Relaxed structures: NiCo2Te4

One point defect at a time was put into NiCo2Te4: Co vacancy; Ni-on-Co antisite. The perfect cell has 28 atoms. Its lattice was held, and the atoms relaxed.

NiCo2Te4 (I41/amd), relaxed in r2SCAN:
{"group": "I4_1/amd", "origin": 2, "cell": {"a": 7.459, "c": 10.548}, "sites": [["Co", "8d", 0, 0, 0.5], ["Ni", "4a", 0, 0.25, 0.875], ["Te", "16h", 0, 0.0175, 0.2587]]}

NiCo2Te4 (I41/amd), relaxed in PBEsol:
{"group": "I4_1/amd", "origin": 2, "cell": {"a": 7.375, "c": 10.43}, "sites": [["Co", "8d", 0, 0, 0.5], ["Ni", "4a", 0, 0.25, 0.875], ["Te", "16h", 0, 0.0179, 0.2588]]}

A neutral Co vacancy in NiCo2Te4 (I41/amd), 28-atom cell, relaxed in r2SCAN:
{"group": "P2/m", "cell": {"a": 7.459, "b": 7.459, "c": 10.548, "beta": 90.0}, "sites": [["Co", "1b", 0, 0.5, 0], ["Co", "1c", 0, 0, 0.5], ["Co", "1e", 0.5, 0.5, 0], ["Co", "4o", 0.2541, 0.2474, 0.2521], ["Ni", "2m", 0.2488, 0, 0.8748], ["Ni", "2n", 0.2459, 0.5, 0.6244], ["Te", "2m", 0.021, 0, 0.2585], ["Te", "2m", 0.4851, 0, 0.2551], ["Te", "2n", 0.0229, 0.5, 0.2404], ["Te", "2n", 0.4835, 0.5, 0.2402], ["Te", "4o", 0.2441, 0.2366, 0.4913], ["Te", "4o", 0.2509, 0.2682, 0.0095]]}

A neutral Co vacancy in NiCo2Te4 (I41/amd), 28-atom cell, relaxed in PBEsol:
{"group": "P2/m", "cell": {"a": 7.375, "b": 7.375, "c": 10.43, "beta": 90.0}, "sites": [["Co", "1b", 0, 0.5, 0], ["Co", "1c", 0, 0, 0.5], ["Co", "1e", 0.5, 0.5, 0], ["Co", "4o", 0.256, 0.2465, 0.253], ["Ni", "2m", 0.2465, 0, 0.8753], ["Ni", "2n", 0.2448, 0.5, 0.6257], ["Te", "2m", 0.0224, 0, 0.2589], ["Te", "2m", 0.49, 0, 0.2603], ["Te", "2n", 0.0251, 0.5, 0.2408], ["Te", "2n", 0.4841, 0.5, 0.2403], ["Te", "4o", 0.2472, 0.2345, 0.493], ["Te", "4o", 0.2509, 0.2677, 0.0105]]}

A neutral Ni-on-Co antisite in NiCo2Te4 (I41/amd), 28-atom cell, relaxed in r2SCAN:
{"group": "P2/m", "cell": {"a": 7.459, "b": 7.459, "c": 10.548, "beta": 90.0}, "sites": [["Co", "1b", 0, 0.5, 0], ["Co", "1c", 0, 0, 0.5], ["Co", "1e", 0.5, 0.5, 0], ["Co", "4o", 0.2493, 0.2501, 0.2495], ["Ni", "1g", 0.5, 0, 0.5], ["Ni", "2m", 0.2511, 0, 0.8746], ["Ni", "2n", 0.2511, 0.5, 0.6246], ["Te", "2m", 0.0173, 0, 0.2582], ["Te", "2m", 0.4797, 0, 0.2559], ["Te", "2n", 0.0172, 0.5, 0.241], ["Te", "2n", 0.4812, 0.5, 0.2406], ["Te", "4o", 0.2467, 0.234, 0.4899], ["Te", "4o", 0.25, 0.2681, 0.0082]]}

A neutral Ni-on-Co antisite in NiCo2Te4 (I41/amd), 28-atom cell, relaxed in PBEsol:
{"group": "P2/m", "cell": {"a": 7.375, "b": 7.375, "c": 10.43, "beta": 90.0}, "sites": [["Co", "1b", 0, 0.5, 0], ["Co", "1c", 0, 0, 0.5], ["Co", "1e", 0.5, 0.5, 0], ["Co", "4o", 0.2493, 0.2503, 0.2494], ["Ni", "1g", 0.5, 0, 0.5], ["Ni", "2m", 0.2509, 0, 0.8747], ["Ni", "2n", 0.251, 0.5, 0.6249], ["Te", "2m", 0.0178, 0, 0.2585], ["Te", "2m", 0.4791, 0, 0.2559], ["Te", "2n", 0.0176, 0.5, 0.2407], ["Te", "2n", 0.4808, 0.5, 0.2403], ["Te", "4o", 0.2463, 0.2337, 0.4896], ["Te", "4o", 0.2499, 0.2685, 0.0084]]}
